Relaxed surfaces of Zn5N6In4 (R-3m)

Miller indices refer to the conventional cell with roughly a = 3.5 Å, c = 68.0 Å. A slab's termination, or an adsorbate's site, needn't be the most stable one. Unless it was free, the lattice is the bulk crystal's, which may come from another functional.

A (0001) slab (4 In, 6 N and 5 Zn atoms), relaxed in r2SCAN:
15
Lattice="3.4967 0 0 -1.7483 3.0282 0 0 0 34.9425" pbc="T T F"
Zn 0 0 7.269
N 0 2.019 7.451
Zn 0 2.019 9.296
N 0 2.019 11.119
In 0 0 11.982
In 0 0 14.786
N 0 2.019 15.653
Zn 0 2.019 17.471
N 0 2.019 19.289
In 1.748 1.009 20.156
In 1.748 1.009 22.96
N 0 2.019 23.824
Zn 0 2.019 25.647
N 0 2.019 27.491
Zn 1.748 1.009 27.674

A (11-20) slab (24 In, 36 N and 30 Zn atoms), relaxed in r2SCAN:
90
Lattice="6.0564 0 0 2.0188 22.5465 0 0 0 23.0817" pbc="T T F"
Zn 6.04 8.312 7.086
Zn 2.035 14.235 7.086
Zn 0 0 7.2
N 6.089 1.794 7.173
N 6.035 6.505 7.154
N 6.089 10.116 7.244
N 1.986 12.431 7.244
N 2.041 16.042 7.154
N 1.986 20.753 7.173
In 1.859 2.734 7.308
In 1.787 5.514 7.275
In 6.288 17.032 7.275
In 6.216 19.813 7.308
Zn 1.946 10.427 7.486
Zn 6.13 12.12 7.486
Zn 3.028 0 8.823
In 5.07 2.697 8.843
In 5.048 5.527 8.819
In 3.028 17.02 8.819
In 3.005 19.849 8.843
N 3.062 1.826 8.858
N 3.013 6.309 8.865
Zn 3.016 8.126 8.885
Zn 5.059 14.421 8.885
N 5.062 16.238 8.865
N 5.013 20.72 8.858
N 3.108 9.942 8.978
Zn 5.072 10.192 8.972
Zn 3.003 12.355 8.972
N 4.967 12.605 8.978
Zn 0 0 10.638
N 6.052 1.822 10.661
In 2.028 2.66 10.677
In 2.004 5.469 10.682
N 6.038 6.337 10.669
Zn 6.08 8.159 10.683
N 6.102 9.994 10.697
Zn 2.044 10.293 10.679
Zn 6.031 12.254 10.679
N 1.973 12.553 10.697
Zn 1.995 14.388 10.683
N 2.037 16.21 10.669
In 6.071 17.077 10.682
In 6.048 19.887 10.677
N 2.023 20.725 10.661
Zn 3.028 0 12.444
N 3.024 1.822 12.42
In 5.056 2.66 12.404
In 5.032 5.469 12.399
N 3.01 6.337 12.413
Zn 3.052 8.159 12.399
N 3.074 9.994 12.385
Zn 5.072 10.293 12.403
Zn 3.003 12.254 12.403
N 5.001 12.553 12.385
Zn 5.024 14.388 12.399
N 5.066 16.21 12.413
In 3.043 17.077 12.399
In 3.019 19.887 12.404
N 5.051 20.725 12.42
N 6.136 9.942 14.104
Zn 2.044 10.192 14.11
Zn 6.032 12.355 14.11
N 1.939 12.605 14.104
N 6.09 1.826 14.223
In 2.042 2.697 14.239
N 6.041 6.309 14.217
Zn 6.045 8.126 14.197
Zn 2.031 14.421 14.197
N 2.034 16.238 14.217
In 6.034 19.849 14.239
N 1.985 20.72 14.223
Zn 0 0 14.259
In 2.019 5.527 14.262
In 6.056 17.02 14.262
Zn 4.974 10.427 15.596
Zn 3.101 12.12 15.596
In 4.887 2.734 15.774
In 4.816 5.514 15.807
N 3.061 10.116 15.837
N 5.014 12.431 15.837
In 3.26 17.032 15.807
In 3.188 19.813 15.774
Zn 3.028 0 15.881
N 3.061 1.794 15.908
N 3.006 6.505 15.928
N 5.069 16.042 15.928
N 5.014 20.753 15.908
Zn 3.012 8.312 15.996
Zn 5.064 14.235 15.996

A (11-26) slab (24 In, 36 N and 30 Zn atoms), relaxed in r2SCAN:
90
Lattice="6.0564 0 0 2.0188 22.8161 0 0 0 26.1358" pbc="T T F"
N 1.938 12.341 7.184
Zn 1.958 14.161 7.376
N 1.994 15.946 7.69
Zn 6.295 12.082 7.775
In 6.212 16.837 7.996
In 6.163 19.574 8.456
N 1.944 20.502 8.473
Zn 2.918 11.903 8.794
Zn 2.015 22.268 8.778
N 4.848 12.185 8.928
N 6.119 1.226 9.039
Zn 4.92 14 9.171
In 1.891 2.128 9.316
N 4.99 15.793 9.443
In 2.954 16.57 9.529
In 1.844 4.875 9.726
N 6.067 5.823 9.722
Zn 6.019 7.611 9.939
In 2.959 19.362 9.993
N 4.969 20.219 10.141
N 5.996 9.365 10.385
Zn 5.034 22.024 10.408
Zn 5.814 11.394 10.475
N 1.952 11.745 10.596
N 3.09 1.006 10.722
In 5.102 1.856 10.83
Zn 1.746 9.652 10.872
Zn 1.917 13.573 10.897
N 1.97 15.386 11.194
In 5.088 4.642 11.251
N 3.067 5.453 11.41
In 6.033 16.323 11.352
Zn 3.055 7.245 11.707
In 6.014 19.107 11.793
N 1.98 19.953 11.921
N 3.069 9.025 12.127
Zn 5.051 9.314 12.144
Zn 2.025 21.755 12.194
Zn 3.05 11.405 12.284
N 5.021 11.626 12.338
N 6.098 0.737 12.497
In 2.067 1.578 12.645
Zn 5.048 13.43 12.637
N 5.026 15.225 12.942
In 2.983 16.034 13.028
In 2.064 4.371 13.108
N 6.078 5.18 13.194
Zn 6.056 6.974 13.499
In 2.98 18.826 13.49
N 5.006 19.668 13.638
N 6.082 8.778 13.798
Zn 1.997 9 13.852
Zn 5.041 21.466 13.942
Zn 6.052 11.09 13.992
N 1.978 11.38 14.009
N 3.067 0.451 14.215
In 5.089 1.298 14.343
Zn 1.992 13.16 14.429
N 1.98 14.952 14.726
In 5.071 4.082 14.784
N 3.077 5.019 14.942
In 6.015 15.762 14.885
Zn 3.13 6.832 15.238
Zn 3.301 10.753 15.264
In 6.001 18.549 15.306
N 1.957 19.398 15.414
N 3.095 8.66 15.54
Zn 5.289 9.011 15.66
Zn 2.032 21.196 15.728
N 5.107 11.039 15.751
N 0.078 0.185 15.995
In 2.088 1.042 16.143
Zn 5.085 12.793 16.197
N 5.036 14.581 16.413
In 3.203 15.53 16.409
In 2.093 3.835 16.607
N 6.114 4.612 16.692
In 3.156 18.276 16.82
Zn 6.183 6.405 16.965
N 4.984 19.179 17.097
N 6.255 8.22 17.208
Zn 2.129 8.502 17.342
Zn 5.051 20.952 17.358
In 4.94 0.83 17.68
N 5.121 22.718 17.663
In 4.892 3.567 18.14
N 3.053 4.458 18.446
Zn 4.808 8.322 18.361
Zn 3.089 6.244 18.76
N 3.109 8.064 18.952

A (11-23) slab (24 In, 36 N and 30 Zn atoms), relaxed in r2SCAN:
90
Lattice="6.0564 0 0 -1.0094 22.6142 0 0 0 24.6483" pbc="T T F"
N 1.985 12.609 6.897
Zn 2.034 14.403 7.148
N 1.998 16.181 7.425
In 0.104 16.941 7.717
Zn 0.445 12.293 7.801
N 1.926 20.661 7.847
In 0.097 19.718 7.923
Zn 2.012 22.447 7.99
N 3.109 1.623 8.103
Zn 3.141 11.737 8.115
In 4.931 2.556 8.306
N 3.06 6.265 8.417
Zn 3.047 8.063 8.442
In 4.903 5.331 8.515
N 3.089 9.855 8.715
N 5.018 12.223 8.932
Zn 4.879 14.075 9.083
N 4.953 15.903 9.197
In 2.983 16.87 9.214
Zn 4.822 10.095 9.39
In 2.963 19.668 9.455
N 4.968 20.53 9.54
Zn 5.05 22.348 9.639
N 0.076 1.55 9.793
In 2.089 2.397 9.835
In 2.077 5.204 10.03
N 0.066 6.041 10.15
Zn 0.112 7.846 10.362
Zn 2.082 10.141 10.416
N 0.13 9.657 10.617
N 1.941 12.237 10.632
Zn 2.021 14.047 10.706
Zn 0.001 12.013 10.839
N 1.986 15.861 10.946
In -0.05 16.684 11.042
In -0.057 19.522 11.262
N 1.962 20.393 11.328
Zn 2.008 22.213 11.449
N 3.075 1.418 11.592
In 5.104 2.259 11.663
In 5.101 5.069 11.904
N 3.068 5.918 11.909
Zn 3.073 7.739 11.993
N 3.111 9.565 12.159
Zn 2.981 11.862 12.284
Zn 5.094 9.806 12.364
N 4.964 12.103 12.489
Zn 5.002 13.929 12.656
N 5.007 15.75 12.739
In 2.975 16.599 12.744
In 2.971 19.409 12.985
N 5.001 20.25 13.056
Zn 5.058 22.07 13.199
N 0.057 1.275 13.32
In 2.075 2.146 13.386
In 2.069 4.984 13.606
N 0.033 5.807 13.703
Zn 2.018 9.655 13.809
Zn -0.002 7.621 13.943
N 0.078 9.431 14.017
N 1.889 12.011 14.032
Zn -0.063 11.527 14.232
Zn 1.907 13.822 14.287
N 1.953 15.627 14.498
In -0.058 16.464 14.618
In -0.07 19.271 14.813
N 1.943 20.118 14.856
Zn 2.016 21.935 15.009
N 3.107 1.138 15.108
In 5.112 2 15.194
Zn 3.253 11.573 15.259
In 5.092 4.798 15.435
N 3.122 5.765 15.452
Zn 3.197 7.593 15.566
N 3.057 9.445 15.716
N 4.987 11.813 15.933
In 3.173 16.337 16.133
Zn 5.028 13.605 16.206
N 5.015 15.403 16.231
In 3.144 19.112 16.343
Zn 4.934 9.931 16.533
N 4.966 20.045 16.545
In 1.922 1.95 16.725
Zn 5.054 21.835 16.659
N 0.093 1.007 16.801
Zn 1.573 9.375 16.847
In 1.915 4.727 16.931
N 0.021 5.487 17.223
Zn -0.015 7.266 17.501
N 0.034 9.059 17.751

A (01-12) slab (16 In, 24 N and 20 Zn atoms), relaxed in r2SCAN with the first 23 atoms held:
60
Lattice="3.4967 0 0 0 22.6367 0 0 0 27.082" pbc="T T F"
N 0 20.286 11.269
Zn 0 22.097 11.431
N 0 1.271 11.593
N 0 5.798 11.999
Zn 0 7.612 12.161
N 0 9.432 12.324
Zn 0 11.656 12.523
In 1.748 2.046 12.676
In 1.748 4.843 12.927
In 0 16.443 12.952
In 0 19.24 13.202
Zn 1.748 9.63 13.355
N 1.748 11.855 13.554
Zn 1.748 13.674 13.717
N 1.748 15.488 13.88
N 1.748 20.016 14.285
Zn 1.748 21.827 14.447
N 1.748 1.001 14.609
N 1.748 5.528 15.015
Zn 1.748 7.342 15.177
N 1.748 9.162 15.34
Zn 1.748 11.386 15.539
In 0 1.776 15.692
In 0 19.638 7.041
N 1.748 20.597 8.093
Zn 1.748 22.42 8.344
N 1.748 1.531 8.671
Zn 1.748 7.943 8.931
N 1.748 6.156 9.066
N 1.748 9.706 9.422
In 0 2.286 9.547
In 0 5.243 9.782
Zn 1.748 11.599 9.868
In 1.748 19.763 10.074
In 1.748 16.955 10.151
Zn 0 9.603 10.314
N 0 12.22 10.54
Zn 0 14.019 10.606
N 0 15.829 10.755
In 0 4.6 15.96
In 1.748 16.318 15.96
Zn 0 9.373 16.341
In 1.748 19.093 16.342
N 0 11.649 16.477
Zn 0 13.478 16.563
N 0 15.288 16.865
N 0 19.769 17.301
Zn 0 21.534 17.514
N 0 0.725 17.741
N 0 5.262 18.116
Zn 0 7.08 18.246
N 0 8.892 18.35
Zn 0 11.468 18.472
In 1.748 1.624 18.597
Zn 1.748 9.472 19.022
In 0 15.354 19.011
In 1.748 4.453 19.177
N 1.748 11.396 19.408
Zn 1.748 13.095 20.028
N 1.748 14.942 20.056

A (11-26) slab (24 In, 36 N and 30 Zn atoms), relaxed in r2SCAN:
90
Lattice="6.0564 0 0 2.0188 22.8161 0 0 0 24.7495" pbc="T T F"
In 1.969 4.654 6.98
N 6.079 5.406 7.223
Zn 6.012 7.207 7.431
In 2.975 19.022 7.553
N 4.949 19.68 7.683
N 6.078 8.938 7.956
Zn 5.059 21.458 8.002
Zn 1.934 9.188 8.271
N 1.98 11.211 8.332
N 3.156 0.379 8.412
Zn 6.123 10.876 8.51
Zn 2.016 13.024 8.467
In 4.942 1.399 8.672
In 5.129 4.207 8.693
N 3.05 4.853 8.892
N 1.999 14.786 8.859
In 6.277 15.826 9.144
In 5.934 18.603 9.226
Zn 3.038 6.648 9.254
N 1.908 19.394 9.427
N 3.098 8.43 9.634
Zn 5.055 8.729 9.671
Zn 1.954 21.199 9.74
Zn 2.999 10.895 10.02
N 0.046 0.17 10.066
N 4.961 11.111 10.059
In 2.07 0.972 10.165
Zn 5.065 12.922 10.279
In 2.025 3.759 10.55
N 5.064 14.712 10.58
In 3.019 15.459 10.634
N 6.069 4.652 10.662
Zn 6.099 6.447 11.003
In 2.968 18.261 11.051
N 4.989 19.123 11.165
N 6.099 8.254 11.335
Zn 2.04 8.563 11.366
Zn 5.034 20.919 11.503
Zn 6.029 10.508 11.684
N 1.971 10.792 11.745
N 5.08 22.706 11.858
In 5.085 0.741 11.97
Zn 1.987 12.605 12.052
In 5.043 3.542 12.254
N 3.021 4.396 12.394
N 2.026 14.401 12.355
In 6.06 15.255 12.496
Zn 3.06 6.192 12.698
In 6.018 18.056 12.779
N 1.986 18.907 12.891
N 3.076 8.005 13.005
Zn 5.074 8.289 13.066
Zn 2.032 20.694 13.247
Zn 3.007 10.234 13.384
N 5.004 10.543 13.414
N 2.076 22.49 13.584
In 2.079 0.536 13.698
Zn 5.005 12.35 13.747
In 2.028 3.338 14.116
N 5.034 14.145 14.087
N 6.039 4.085 14.17
In 3.022 15.038 14.199
Zn 6.038 5.875 14.47
In 2.977 17.825 14.584
N 6.142 7.686 14.691
Zn 2.048 7.902 14.729
N 5.001 18.627 14.683
Zn 5.112 20.414 15.01
Zn 6.049 10.068 15.078
N 1.949 10.366 15.115
N 5.158 22.219 15.322
In 5.169 0.194 15.523
Zn 2.009 12.149 15.495
In 4.826 2.971 15.606
N 3.048 4.011 15.89
N 1.997 13.944 15.857
In 5.974 14.59 16.057
In 6.162 17.398 16.077
Zn 4.981 7.921 16.239
Zn 3.031 5.773 16.283
N 1.891 18.418 16.337
N 3.067 7.586 16.418
Zn 3.113 9.609 16.479
Zn 2.007 20.155 16.748
N 5.026 9.859 16.794
N 2.117 21.933 17.067
In 4.091 22.591 17.196
Zn 5.092 11.59 17.318
N 5.025 13.391 17.527
In 3.078 14.143 17.769

A (10-11) slab (16 In, 24 N and 20 Zn atoms), relaxed in r2SCAN with the first 30 atoms held:
60
Lattice="3.4967 0 0 -1.7483 22.5691 0 0 0 25.192" pbc="T T F"
In 1.748 19.975 10.195
In 1.748 17.17 10.321
Zn 1.748 12.368 10.536
N 1.748 10.137 10.636
Zn 1.748 8.312 10.717
N 1.748 6.493 10.799
N 1.748 1.952 11.002
Zn 1.748 0.135 11.083
N 0 20.888 11.165
Zn 0 14.528 11.449
N 0 16.347 11.368
N 0 12.703 11.531
Zn 0 10.472 11.631
In 0 5.67 11.846
In 0 2.865 11.972
In 0 20.111 13.22
In 0 17.305 13.346
Zn 0 12.504 13.561
Zn 0 8.448 13.743
N 0 10.273 13.661
N 0 6.628 13.824
N 0 2.087 14.027
Zn 0 0.271 14.109
N 1.748 21.024 14.19
N 1.748 16.482 14.393
Zn 1.748 14.663 14.475
N 1.748 12.838 14.556
Zn 1.748 10.607 14.656
In 1.748 5.806 14.871
In 1.748 3 14.997
In 0 17.056 7.188
In 0 19.913 7.271
Zn 0 8.242 7.477
N 0 10.052 7.715
N 0 6.503 7.888
Zn 0 11.984 7.915
N 1.748 20.843 8.046
Zn 0 0.128 8.068
N 0 1.894 8.067
N 1.748 16.289 8.214
Zn 1.748 14.468 8.342
N 1.748 12.677 8.498
Zn 1.748 10.059 8.626
In 1.748 5.646 8.683
In 1.748 2.759 8.864
In 1.748 20.217 16.328
In 1.748 17.33 16.509
Zn 1.748 12.916 16.566
N 1.748 10.299 16.694
Zn 1.748 8.507 16.85
N 1.748 6.686 16.978
Zn 1.748 0.278 17.124
N 1.748 2.132 17.146
N 0 21.081 17.125
Zn 0 10.991 17.277
N 0 16.472 17.304
N 0 12.923 17.477
Zn 0 14.734 17.715
In 0 3.062 17.921
In 0 5.92 18.004

A (10-14) slab (16 In, 24 N and 20 Zn atoms), relaxed in r2SCAN with the first 23 atoms held:
60
Lattice="3.4967 0 0 0 22.9052 0 0 0 26.8081" pbc="T T F"
In 1.748 2.823 11.191
Zn 1.748 12.587 11.493
N 0 16.641 11.793
N 1.748 10.389 11.887
Zn 0 14.849 12.114
Zn 1.748 8.59 12.209
N 0 13.05 12.436
N 1.748 6.798 12.53
Zn 0 10.852 12.829
In 0 20.616 13.132
N 1.748 2.323 13.331
In 0 17.852 13.627
Zn 1.748 0.534 13.652
In 0 6.121 13.676
N 1.748 21.649 13.972
In 0 3.356 14.172
Zn 0 13.121 14.474
N 1.748 17.175 14.773
N 0 10.923 14.868
Zn 1.748 15.382 15.094
Zn 0 9.124 15.19
N 1.748 13.584 15.416
N 0 7.332 15.511
In 0 19.706 6.862
N 1.748 1.342 7.31
Zn 1.748 22.435 7.527
In 0 16.946 7.763
N 1.748 20.624 7.812
In 0 1.894 8.283
N 1.748 16.098 8.695
N 0 9.796 9.041
Zn 0 11.751 8.965
Zn 1.748 14.304 9.034
Zn 0 7.961 9.059
N 1.748 12.546 9.424
N 0 6.206 9.482
Zn 1.748 9.964 9.919
In 1.748 20.09 10.031
N 0 1.737 10.407
In 1.748 5.626 10.522
In 1.748 17.312 10.666
Zn 0 22.843 10.711
N 0 21.043 10.908
Zn 1.748 11.396 15.822
In 1.748 21.172 16.228
N 0 2.843 16.397
Zn 0 1.015 16.645
In 1.748 6.793 16.711
In 1.748 18.317 16.751
N 0 22.161 16.849
In 1.748 3.988 16.895
Zn 1.748 13.893 17.406
N 0 17.521 17.618
N 1.748 11.321 17.879
Zn 1.748 9.548 18.28
N 0 14.037 18.294
Zn 0 15.862 18.286
Zn 0 12.072 18.358
N 1.748 7.771 18.641
In 0 6.835 19.758

A (02-21) slab (28 In, 42 N and 35 Zn atoms), relaxed in r2SCAN with the first 45 atoms held:
105
Lattice="3.4967 0 0 -1.7483 45.1044 0 0 0 25.8629" pbc="T T F"
In 0 2.596 10.822
In 0 5.403 10.885
Zn 0 10.208 10.993
N 0 12.441 11.043
Zn 0 14.268 11.084
N 0 16.088 11.124
N 0 20.633 11.226
Zn 0 22.451 11.267
N 0 24.268 11.307
N 0 28.813 11.409
Zn 0 30.633 11.45
N 0 32.46 11.491
Zn 0 34.693 11.541
In 0 39.498 11.648
In 0 42.305 11.711
In 1.748 25.114 12.336
In 1.748 27.922 12.399
Zn 1.748 32.727 12.506
N 1.748 34.959 12.556
Zn 1.748 36.786 12.597
N 1.748 38.606 12.638
N 1.748 43.151 12.74
N 0 1.682 12.821
Zn 1.748 44.969 12.78
N 0 6.227 12.923
Zn 0 8.047 12.964
N 0 9.874 13.004
Zn 0 12.107 13.054
In 0 16.912 13.162
In 0 19.719 13.225
In 1.748 2.528 13.85
In 1.748 5.336 13.913
Zn 1.748 10.141 14.02
N 1.748 12.373 14.07
Zn 1.748 14.2 14.111
N 1.748 16.02 14.152
N 1.748 20.565 14.253
Zn 1.748 22.383 14.294
N 1.748 24.2 14.335
N 1.748 28.745 14.437
Zn 1.748 30.566 14.477
N 1.748 32.392 14.518
Zn 1.748 34.625 14.568
In 1.748 39.43 14.676
In 1.748 42.238 14.739
In 0 19.699 7.055
N 1.748 20.687 8.052
Zn 1.748 22.524 8.179
Zn 1.748 30.739 8.214
N 1.748 24.285 8.413
N 1.748 28.968 8.473
In 1.748 39.503 8.458
N 1.748 32.534 8.576
In 1.748 42.353 8.762
Zn 1.748 34.453 8.898
In 0 25.136 9.203
In 0 28.088 9.236
Zn 0 32.493 9.474
N 0 35.113 9.53
Zn 0 36.913 9.504
N 0 38.737 9.523
N 0 43.236 9.6
Zn 0 45.074 9.808
Zn 1.748 8.201 9.924
N 1.748 1.714 10.037
N 1.748 10.019 10.07
In 1.748 19.986 10.103
N 1.748 6.437 10.241
Zn 1.748 11.947 10.279
In 1.748 17.173 10.416
In 0 25.015 15.335
In 0 27.856 15.419
Zn 0 32.659 15.504
N 0 34.887 15.51
Zn 0 36.708 15.507
N 0 38.525 15.682
N 0 42.96 15.685
Zn 0 44.726 15.828
N 1.748 1.462 15.978
N 1.748 6.112 16.127
Zn 1.748 7.935 16.104
N 1.748 9.728 16.051
Zn 1.748 12.331 16.083
In 1.748 16.764 16.336
In 1.748 19.633 16.348
In 0 2.368 16.735
Zn 0 10.377 16.677
In 0 5.169 16.902
N 0 12.292 16.987
N 0 15.851 17.067
N 0 20.476 17.169
Zn 0 14.086 17.336
Zn 0 22.233 17.314
N 0 24.081 17.445
N 0 32.29 17.549
Zn 0 34.848 17.519
N 0 28.655 17.552
Zn 0 30.477 17.559
In 0 38.777 17.813
In 1.748 25.002 18.244
Zn 1.748 32.903 18.185
N 1.748 34.85 18.455
In 1.748 27.855 18.589
N 1.748 38.433 18.882
Zn 1.748 36.586 18.961

A (11-29) slab (24 In, 36 N and 30 Zn atoms), relaxed in r2SCAN:
90
Lattice="6.0564 0 0 -1.0094 23.1486 0 0 0 24.1167" pbc="T T F"
N 1.95 12.381 7.085
In 5.113 5.276 7.209
In 2.93 19.912 7.167
N 4.898 20.579 7.314
N 3.111 5.894 7.404
Zn 1.981 14.137 7.528
Zn 3.001 7.669 7.75
Zn 5.033 22.333 7.745
Zn 0.338 11.944 7.782
N 1.97 15.859 8.065
N 0.146 0.887 8.272
N 3.006 9.357 8.41
Zn 2.941 11.387 8.417
In 0.095 16.63 8.51
In 1.936 1.873 8.609
In -0.181 19.4 8.792
In 2.169 4.66 8.852
N 4.973 11.681 8.968
N 1.854 20.177 9.046
N 0.113 5.358 9.148
Zn 4.761 9.507 9.065
Zn 4.88 13.501 9.382
Zn 1.943 21.959 9.484
Zn 0.098 7.103 9.695
N 4.959 15.284 9.787
N 3.107 0.573 9.923
In 2.975 16.202 9.928
In 5.132 1.373 10.067
Zn 2.022 9.26 10.129
N 0.055 8.855 10.238
N 2.006 11.439 10.51
In 2.937 18.934 10.581
In 5.132 4.126 10.704
Zn 0.042 11.191 10.702
N 3.109 4.992 10.841
N 4.95 19.797 10.763
Zn 2.014 13.214 10.97
Zn 5.053 21.563 11.207
Zn 3.092 6.766 11.269
N 1.969 14.96 11.509
N 0.086 0.175 11.663
In -0.069 15.76 11.725
N 3.064 8.535 11.764
In 2.101 1.026 11.867
Zn 5.058 8.781 11.997
Zn 3.018 10.802 12.119
In -0.082 18.558 12.25
In 2.088 3.823 12.392
N 5.012 11.048 12.352
N 1.933 19.408 12.453
N 0.05 4.624 12.608
Zn 4.983 12.817 12.848
Zn 2.013 21.169 12.91
Zn 0.005 6.369 13.147
N 4.966 14.591 13.275
Zn 1.977 8.392 13.415
In 2.943 15.457 13.413
N 2.116 22.935 13.354
In 5.138 0.649 13.535
N 0.013 8.144 13.607
N 1.964 10.728 13.879
Zn -0.003 10.323 13.988
In 2.944 18.21 14.05
In 5.1 3.381 14.189
N 4.968 19.01 14.194
N 3.116 4.299 14.33
Zn 1.921 12.481 14.421
Zn 5.123 20.773 14.633
Zn 3.195 6.082 14.735
N 1.906 14.225 14.968
N 3.102 7.902 15.149
Zn 3.314 10.076 15.052
N -0.844 22.555 15.071
In 2.2 0.183 15.325
In -0.15 14.924 15.265
In 0.083 17.71 15.507
In 1.924 2.954 15.606
Zn 5.134 8.196 15.7
N 5.069 10.227 15.707
N 1.873 18.696 15.845
N 0.049 3.724 16.051
Zn 1.681 7.639 16.335
Zn 5.074 11.915 16.367
Zn 2.033 20.399 16.372
Zn 0.038 5.447 16.589
N 4.964 13.689 16.713
N 2.168 22.153 16.802
In 2.962 14.307 16.908
N 0.069 7.202 17.032
In 4.136 22.82 16.95
